Relaxed structures from a DFT study of atomic H adsorbed on Al-terminated θ-CuAl2(001) precovered with 5.5 Cl per nm²

They can include metastable forms and reference structures, such as a clean host or a free molecule. Learned potentials proposed many of the starting structures, and made any amorphous part.

A slab (Al64Cl8Cu24H), relaxed in rev-vdW-DF2 with the first 48 atoms held:
97
Lattice="12.0884 0 0 0 12.0884 0 0 0 22.5" pbc="T T F"
Al 3.979 0.957 6
Al 10.023 0.957 6
Al 0.957 2.065 6
Al 7.001 2.065 6
Al 5.088 3.979 6
Al 11.132 3.979 6
Al 2.065 5.088 6
Al 8.11 5.088 6
Al 3.979 7.001 6
Al 10.023 7.001 6
Al 0.957 8.11 6
Al 7.001 8.11 6
Al 5.088 10.023 6
Al 11.132 10.023 6
Al 2.065 11.132 6
Al 8.11 11.132 6
Cu 0 0 7.218
Cu 6.044 0 7.218
Cu 3.022 3.022 7.218
Cu 9.066 3.022 7.218
Cu 0 6.044 7.218
Cu 6.044 6.044 7.218
Cu 3.022 9.066 7.218
Cu 9.066 9.066 7.218
Al 2.065 0.957 8.435
Al 8.11 0.957 8.435
Al 5.088 2.065 8.435
Al 11.132 2.065 8.435
Al 0.957 3.979 8.435
Al 7.001 3.979 8.435
Al 3.979 5.088 8.435
Al 10.023 5.088 8.435
Al 2.065 7.001 8.435
Al 8.11 7.001 8.435
Al 5.088 8.11 8.435
Al 11.132 8.11 8.435
Al 0.957 10.023 8.435
Al 7.001 10.023 8.435
Al 3.979 11.132 8.435
Al 10.023 11.132 8.435
Cu 0 0 9.653
Cu 6.044 0 9.653
Cu 3.022 3.022 9.653
Cu 9.066 3.022 9.653
Cu 0 6.044 9.653
Cu 6.044 6.044 9.653
Cu 3.022 9.066 9.653
Cu 9.066 9.066 9.653
Al 6.894 2.143 10.696
Al 11.216 3.914 10.695
Al 3.913 6.92 10.694
Al 2.127 11.21 10.692
Al 8.166 5.105 10.783
Al 10.018 6.955 10.787
Al 6.926 8.147 10.778
Al 11.208 9.981 10.754
Al 8.158 11.184 10.769
Al 3.998 1.026 10.898
Al 10.041 0.98 10.863
Al 1.037 2.049 10.92
Al 4.988 4.019 10.924
Al 2.036 5.012 10.92
Al 0.987 8.116 10.855
Al 5.06 10.019 10.857
Cu 0.002 0.047 12.106
Cu 5.989 0.003 12.128
Cu 9.075 3.02 12.101
Cu 6.06 6.008 12.111
Cu 0.043 6.069 12.115
Cu 9.065 9.049 12.145
Cu 3.018 9.068 12.098
Cu 3.028 3.028 12.321
Al 6.929 3.853 12.881
Al 8.165 6.917 12.921
Al 11.204 8.164 12.943
Al 6.941 9.98 12.928
Al 8.017 1.002 12.957
Al 11.305 2.241 13.029
Al 2.227 6.878 13.027
Al 10.076 11.101 12.969
Al 3.789 11.251 13.024
Al 4.819 7.81 13.14
Al 1.21 10.325 13.146
Al 10.369 4.793 13.171
Al 1.893 1.027 13.515
Al 4.868 1.773 13.536
Al 1.047 4.174 13.525
Al 4.114 5.052 13.506
H 6.154 2.902 14.009
Cl 9.081 0.027 14.832
Cl 9.157 5.939 14.828
Cl 5.939 9.006 14.826
Cl 0.108 9.133 14.856
Cl 1.093 1.202 15.539
Cl 4.833 4.89 15.547
Cl 4.799 1.053 15.586
Cl 1.168 4.922 15.569

A slab (Al64Cl8Cu24H), relaxed in rev-vdW-DF2 with the first 48 atoms held:
97
Lattice="12.0884 0 0 0 12.0884 0 0 0 22.5" pbc="T T F"
Al 3.979 0.957 6
Al 10.023 0.957 6
Al 0.957 2.065 6
Al 7.001 2.065 6
Al 5.088 3.979 6
Al 11.132 3.979 6
Al 2.065 5.088 6
Al 8.11 5.088 6
Al 3.979 7.001 6
Al 10.023 7.001 6
Al 0.957 8.11 6
Al 7.001 8.11 6
Al 5.088 10.023 6
Al 11.132 10.023 6
Al 2.065 11.132 6
Al 8.11 11.132 6
Cu 0 0 7.218
Cu 6.044 0 7.218
Cu 3.022 3.022 7.218
Cu 9.066 3.022 7.218
Cu 0 6.044 7.218
Cu 6.044 6.044 7.218
Cu 3.022 9.066 7.218
Cu 9.066 9.066 7.218
Al 2.065 0.957 8.435
Al 8.11 0.957 8.435
Al 5.088 2.065 8.435
Al 11.132 2.065 8.435
Al 0.957 3.979 8.435
Al 7.001 3.979 8.435
Al 3.979 5.088 8.435
Al 10.023 5.088 8.435
Al 2.065 7.001 8.435
Al 8.11 7.001 8.435
Al 5.088 8.11 8.435
Al 11.132 8.11 8.435
Al 0.957 10.023 8.435
Al 7.001 10.023 8.435
Al 3.979 11.132 8.435
Al 10.023 11.132 8.435
Cu 0 0 9.653
Cu 6.044 0 9.653
Cu 3.022 3.022 9.653
Cu 9.066 3.022 9.653
Cu 0 6.044 9.653
Cu 6.044 6.044 9.653
Cu 3.022 9.066 9.653
Cu 9.066 9.066 9.653
Al 0.881 2.121 10.69
Al 5.158 3.921 10.691
Al 9.982 6.958 10.714
Al 5.161 9.976 10.727
Al 3.97 0.963 10.845
Al 2.072 5.059 10.843
Al 3.943 6.93 10.767
Al 0.877 8.147 10.767
Al 7.044 8.086 10.83
Al 8.1 11.14 10.842
Al 2.093 11.188 10.793
Al 10.011 0.978 10.871
Al 7.083 2.044 10.926
Al 11.082 4.011 10.874
Al 11.068 10.008 10.859
Al 8.109 5.054 10.954
Cu 3.023 3.023 12.098
Cu 0.034 6.018 12.112
Cu 6.079 6.055 12.078
Cu 3.004 9.069 12.134
Cu 12.05 12.056 12.099
Cu 6.072 0.007 12.187
Cu 9.11 3.062 12.232
Cu 8.987 9.079 12.177
Al 2.149 6.923 12.92
Al 5.194 8.212 12.856
Al 0.843 9.925 12.923
Al 3.951 11.174 12.945
Al 5.2 2.21 12.985
Al 0.813 3.795 13.003
Al 9.875 11.284 13.048
Al 1.745 1.22 13.149
Al 4.377 4.759 13.195
Al 8.189 6.835 13.188
Al 10.746 7.709 13.222
Al 8.058 1.085 13.425
Al 11.051 1.871 13.485
Al 10.252 4.982 13.465
Al 7.234 10.313 13.54
Al 7.127 4.042 13.577
H 6.003 9.049 14.036
Cl 2.927 0.088 14.829
Cl 3.135 5.928 14.819
Cl 11.937 8.954 14.829
Cl 7.404 5.665 15.252
Cl 7.521 2.174 15.352
Cl 10.995 1.117 15.538
Cl 10.876 4.75 15.545
Cl 7.569 10.538 15.676

A slab (Al64Cl8Cu24H), relaxed in rev-vdW-DF2 with the first 48 atoms held:
97
Lattice="12.0884 0 0 0 12.0884 0 0 0 22.5" pbc="T T F"
Al 3.979 0.957 6
Al 10.023 0.957 6
Al 0.957 2.065 6
Al 7.001 2.065 6
Al 5.088 3.979 6
Al 11.132 3.979 6
Al 2.065 5.088 6
Al 8.11 5.088 6
Al 3.979 7.001 6
Al 10.023 7.001 6
Al 0.957 8.11 6
Al 7.001 8.11 6
Al 5.088 10.023 6
Al 11.132 10.023 6
Al 2.065 11.132 6
Al 8.11 11.132 6
Cu 0 0 7.218
Cu 6.044 0 7.218
Cu 3.022 3.022 7.218
Cu 9.066 3.022 7.218
Cu 0 6.044 7.218
Cu 6.044 6.044 7.218
Cu 3.022 9.066 7.218
Cu 9.066 9.066 7.218
Al 2.065 0.957 8.435
Al 8.11 0.957 8.435
Al 5.088 2.065 8.435
Al 11.132 2.065 8.435
Al 0.957 3.979 8.435
Al 7.001 3.979 8.435
Al 3.979 5.088 8.435
Al 10.023 5.088 8.435
Al 2.065 7.001 8.435
Al 8.11 7.001 8.435
Al 5.088 8.11 8.435
Al 11.132 8.11 8.435
Al 0.957 10.023 8.435
Al 7.001 10.023 8.435
Al 3.979 11.132 8.435
Al 10.023 11.132 8.435
Cu 0 0 9.653
Cu 6.044 0 9.653
Cu 3.022 3.022 9.653
Cu 9.066 3.022 9.653
Cu 0 6.044 9.653
Cu 6.044 6.044 9.653
Cu 3.022 9.066 9.653
Cu 9.066 9.066 9.653
Al 6.93 2.123 10.698
Al 11.218 3.904 10.684
Al 3.921 6.934 10.686
Al 9.978 6.917 10.75
Al 6.924 8.151 10.772
Al 11.201 9.983 10.773
Al 2.102 11.177 10.829
Al 8.152 11.21 10.769
Al 3.977 1.015 10.903
Al 10.033 0.984 10.859
Al 1.033 2.028 10.884
Al 5.038 4.009 10.896
Al 2.049 5.045 10.875
Al 8.116 5.051 10.857
Al 0.976 8.114 10.85
Al 5.043 10.017 10.858
Cu 9.069 3.015 12.11
Cu 0.056 6.04 12.105
Cu 6.072 6.016 12.107
Cu 2.99 9.089 12.092
Cu 9.051 9.079 12.124
Cu 5.994 12.074 12.127
Cu 3.055 3.1 12.234
Cu 0.027 12.084 12.18
Al 8.173 6.947 12.92
Al 11.148 8.115 12.889
Al 6.935 9.977 12.928
Al 9.972 11.196 12.928
Al 11.286 2.246 12.998
Al 6.848 3.817 13.022
Al 2.241 6.875 13.017
Al 10.329 4.835 13.135
Al 4.814 7.821 13.13
Al 3.872 11.255 13.1
Al 7.753 1.259 13.18
Al 1.862 1.267 13.448
Al 1.235 10.291 13.385
Al 4.963 1.913 13.489
Al 1.071 4.162 13.506
Al 4.164 5.045 13.505
Cl 8.97 0.1 14.823
Cl 9.14 5.957 14.83
Cl 5.991 8.958 14.827
Cl 11.974 8.957 14.854
H 1.543 1.486 15.002
Cl 2.737 10.658 15.165
Cl 4.943 4.892 15.536
Cl 4.869 1.285 15.569
Cl 1.209 4.812 15.576

A slab (Al64Cl8Cu24H), relaxed in rev-vdW-DF2 with the first 48 atoms held:
97
Lattice="12.0884 0 0 0 12.0884 0 0 0 22.5" pbc="T T F"
Al 3.979 0.957 6
Al 10.023 0.957 6
Al 0.957 2.065 6
Al 7.001 2.065 6
Al 5.088 3.979 6
Al 11.132 3.979 6
Al 2.065 5.088 6
Al 8.11 5.088 6
Al 3.979 7.001 6
Al 10.023 7.001 6
Al 0.957 8.11 6
Al 7.001 8.11 6
Al 5.088 10.023 6
Al 11.132 10.023 6
Al 2.065 11.132 6
Al 8.11 11.132 6
Cu 0 0 7.218
Cu 6.044 0 7.218
Cu 3.022 3.022 7.218
Cu 9.066 3.022 7.218
Cu 0 6.044 7.218
Cu 6.044 6.044 7.218
Cu 3.022 9.066 7.218
Cu 9.066 9.066 7.218
Al 2.065 0.957 8.435
Al 8.11 0.957 8.435
Al 5.088 2.065 8.435
Al 11.132 2.065 8.435
Al 0.957 3.979 8.435
Al 7.001 3.979 8.435
Al 3.979 5.088 8.435
Al 10.023 5.088 8.435
Al 2.065 7.001 8.435
Al 8.11 7.001 8.435
Al 5.088 8.11 8.435
Al 11.132 8.11 8.435
Al 0.957 10.023 8.435
Al 7.001 10.023 8.435
Al 3.979 11.132 8.435
Al 10.023 11.132 8.435
Cu 0 0 9.653
Cu 6.044 0 9.653
Cu 3.022 3.022 9.653
Cu 9.066 3.022 9.653
Cu 0 6.044 9.653
Cu 6.044 6.044 9.653
Cu 3.022 9.066 9.653
Cu 9.066 9.066 9.653
Al 6.924 2.118 10.693
Al 11.196 3.922 10.71
Al 3.909 6.905 10.67
Al 9.976 6.953 10.731
Al 11.201 9.993 10.742
Al 2.125 11.196 10.698
Al 10.014 0.968 10.838
Al 8.133 5.042 10.846
Al 6.935 8.134 10.789
Al 8.137 11.191 10.774
Al 3.996 1.017 10.908
Al 1.023 2.049 10.906
Al 5.029 3.995 10.903
Al 2.034 5.004 10.919
Al 0.994 8.116 10.872
Al 5.064 10.007 10.853
Cu 12.081 0.019 12.103
Cu 9.066 2.977 12.093
Cu 6.109 5.975 12.11
Cu 3.038 9.057 12.107
Cu 9.046 9.059 12.145
Cu 5.993 12.061 12.109
Cu 0.051 6.057 12.161
Cu 3.04 3.013 12.291
Al 8.216 6.9 12.917
Al 11.189 8.333 12.931
Al 6.931 9.978 12.941
Al 9.963 11.203 12.913
Al 11.29 2.174 13.026
Al 6.874 3.779 13.017
Al 2.346 6.807 12.99
Al 3.827 11.277 13.035
Al 4.883 7.793 13.114
Al 7.782 1.202 13.157
Al 10.376 4.665 13.223
Al 1.301 10.39 13.193
Al 1.901 1.052 13.498
Al 5.012 1.89 13.502
Al 1.086 4.091 13.509
Al 4.222 4.97 13.519
H 11.446 6.674 13.495
Cl 8.996 0.089 14.836
Cl 9.136 5.856 14.824
Cl 5.959 8.985 14.839
Cl 0.151 9.22 14.846
Cl 4.801 1.093 15.525
Cl 1.11 1.231 15.53
Cl 1.211 4.909 15.527
Cl 4.93 4.811 15.573

A slab (Al64Cl8Cu24H), relaxed in rev-vdW-DF2 with the first 48 atoms held:
97
Lattice="12.0884 0 0 0 12.0884 0 0 0 22.5" pbc="T T F"
Al 3.979 0.957 6
Al 10.023 0.957 6
Al 0.957 2.065 6
Al 7.001 2.065 6
Al 5.088 3.979 6
Al 11.132 3.979 6
Al 2.065 5.088 6
Al 8.11 5.088 6
Al 3.979 7.001 6
Al 10.023 7.001 6
Al 0.957 8.11 6
Al 7.001 8.11 6
Al 5.088 10.023 6
Al 11.132 10.023 6
Al 2.065 11.132 6
Al 8.11 11.132 6
Cu 0 0 7.218
Cu 6.044 0 7.218
Cu 3.022 3.022 7.218
Cu 9.066 3.022 7.218
Cu 0 6.044 7.218
Cu 6.044 6.044 7.218
Cu 3.022 9.066 7.218
Cu 9.066 9.066 7.218
Al 2.065 0.957 8.435
Al 8.11 0.957 8.435
Al 5.088 2.065 8.435
Al 11.132 2.065 8.435
Al 0.957 3.979 8.435
Al 7.001 3.979 8.435
Al 3.979 5.088 8.435
Al 10.023 5.088 8.435
Al 2.065 7.001 8.435
Al 8.11 7.001 8.435
Al 5.088 8.11 8.435
Al 11.132 8.11 8.435
Al 0.957 10.023 8.435
Al 7.001 10.023 8.435
Al 3.979 11.132 8.435
Al 10.023 11.132 8.435
Cu 0 0 9.653
Cu 6.044 0 9.653
Cu 3.022 3.022 9.653
Cu 9.066 3.022 9.653
Cu 0 6.044 9.653
Cu 6.044 6.044 9.653
Cu 3.022 9.066 9.653
Cu 9.066 9.066 9.653
Al 11.169 3.948 10.72
Al 3.913 6.914 10.691
Al 2.138 11.223 10.685
Al 8.157 11.18 10.692
Al 6.962 2.087 10.803
Al 8.156 5.097 10.753
Al 10.023 6.944 10.758
Al 6.948 8.169 10.82
Al 11.177 10.014 10.822
Al 4.013 1.047 10.91
Al 10.044 1.015 10.911
Al 5.021 3.994 10.916
Al 2.028 5.014 10.898
Al 0.976 8.121 10.854
Al 5.113 10.047 10.902
Al 0.958 2.087 10.958
Cu 12.03 0.072 12.134
Cu 9.062 3.021 12.072
Cu 0.035 6.032 12.12
Cu 6.073 6.026 12.108
Cu 9.074 8.987 12.116
Cu 3.037 9.089 12.098
Cu 6.014 0.07 12.171
Cu 2.997 3.044 12.303
Al 6.94 3.875 12.905
Al 8.227 6.845 12.919
Al 11.205 8.125 12.943
Al 2.264 6.894 13.011
Al 5.004 7.999 13.029
Al 9.934 11.127 12.982
Al 3.8 11.267 13.027
Al 1.183 10.313 13.106
Al 8.156 0.968 13.214
Al 7.279 10.316 13.155
Al 10.486 4.598 13.267
Al 1.894 1.008 13.417
Al 4.844 1.843 13.544
Al 1.052 4.15 13.523
Al 4.128 5.104 13.495
Al 11.093 1.984 13.587
H 6.183 2.911 14.043
Cl 9.214 5.844 14.817
Cl 0.085 9.142 14.838
Cl 6.094 9.118 14.807
Cl 9.352 1.576 15.24
Cl 0.767 1.327 15.371
Cl 4.888 4.99 15.524
Cl 4.569 1.211 15.609
Cl 1.26 4.855 15.578

A slab (Al64Cl8Cu24), relaxed in rev-vdW-DF2 with the first 48 atoms held:
96
Lattice="12.0884 0 0 0 12.0884 0 0 0 22.5" pbc="T T F"
Al 3.979 0.957 6
Al 10.023 0.957 6
Al 0.957 2.065 6
Al 7.001 2.065 6
Al 5.088 3.979 6
Al 11.132 3.979 6
Al 2.065 5.088 6
Al 8.11 5.088 6
Al 3.979 7.001 6
Al 10.023 7.001 6
Al 0.957 8.11 6
Al 7.001 8.11 6
Al 5.088 10.023 6
Al 11.132 10.023 6
Al 2.065 11.132 6
Al 8.11 11.132 6
Cu 0 0 7.218
Cu 6.044 0 7.218
Cu 3.022 3.022 7.218
Cu 9.066 3.022 7.218
Cu 0 6.044 7.218
Cu 6.044 6.044 7.218
Cu 3.022 9.066 7.218
Cu 9.066 9.066 7.218
Al 2.065 0.957 8.435
Al 8.11 0.957 8.435
Al 5.088 2.065 8.435
Al 11.132 2.065 8.435
Al 0.957 3.979 8.435
Al 7.001 3.979 8.435
Al 3.979 5.088 8.435
Al 10.023 5.088 8.435
Al 2.065 7.001 8.435
Al 8.11 7.001 8.435
Al 5.088 8.11 8.435
Al 11.132 8.11 8.435
Al 0.957 10.023 8.435
Al 7.001 10.023 8.435
Al 3.979 11.132 8.435
Al 10.023 11.132 8.435
Cu 0 0 9.653
Cu 6.044 0 9.653
Cu 3.022 3.022 9.653
Cu 9.066 3.022 9.653
Cu 0 6.044 9.653
Cu 6.044 6.044 9.653
Cu 3.022 9.066 9.653
Cu 9.066 9.066 9.653
Al 6.924 2.127 10.693
Al 11.208 3.917 10.693
Al 3.917 6.925 10.693
Al 2.127 11.208 10.693
Al 9.991 6.931 10.775
Al 6.931 8.142 10.775
Al 11.201 9.991 10.775
Al 8.141 11.201 10.775
Al 4.001 1.028 10.913
Al 10.012 0.987 10.857
Al 1.028 2.044 10.913
Al 5.016 4.001 10.912
Al 2.044 5.016 10.912
Al 8.121 5.057 10.857
Al 0.987 8.121 10.857
Al 5.057 10.012 10.857
Cu 12.062 0.05 12.114
Cu 9.067 3.022 12.107
Cu 6.071 5.995 12.114
Cu 0.05 6.071 12.114
Cu 3.022 9.066 12.107
Cu 9.066 9.067 12.146
Cu 5.994 12.062 12.114
Cu 3.022 3.022 12.301
Al 8.168 6.933 12.931
Al 11.201 8.169 12.931
Al 6.932 9.964 12.931
Al 9.965 11.2 12.931
Al 11.283 2.247 13.028
Al 6.851 3.798 13.028
Al 2.247 6.851 13.028
Al 3.798 11.282 13.028
Al 7.777 1.23 13.159
Al 10.356 4.814 13.16
Al 4.813 7.776 13.16
Al 1.231 10.356 13.16
Al 1.885 1.047 13.509
Al 4.998 1.885 13.509
Al 1.046 4.159 13.509
Al 4.16 4.998 13.509
Cl 8.987 0.102 14.836
Cl 9.146 5.943 14.836
Cl 5.942 8.986 14.836
Cl 0.102 9.145 14.836
Cl 4.813 1.121 15.545
Cl 1.122 1.232 15.545
Cl 4.926 4.815 15.544
Cl 1.232 4.925 15.544
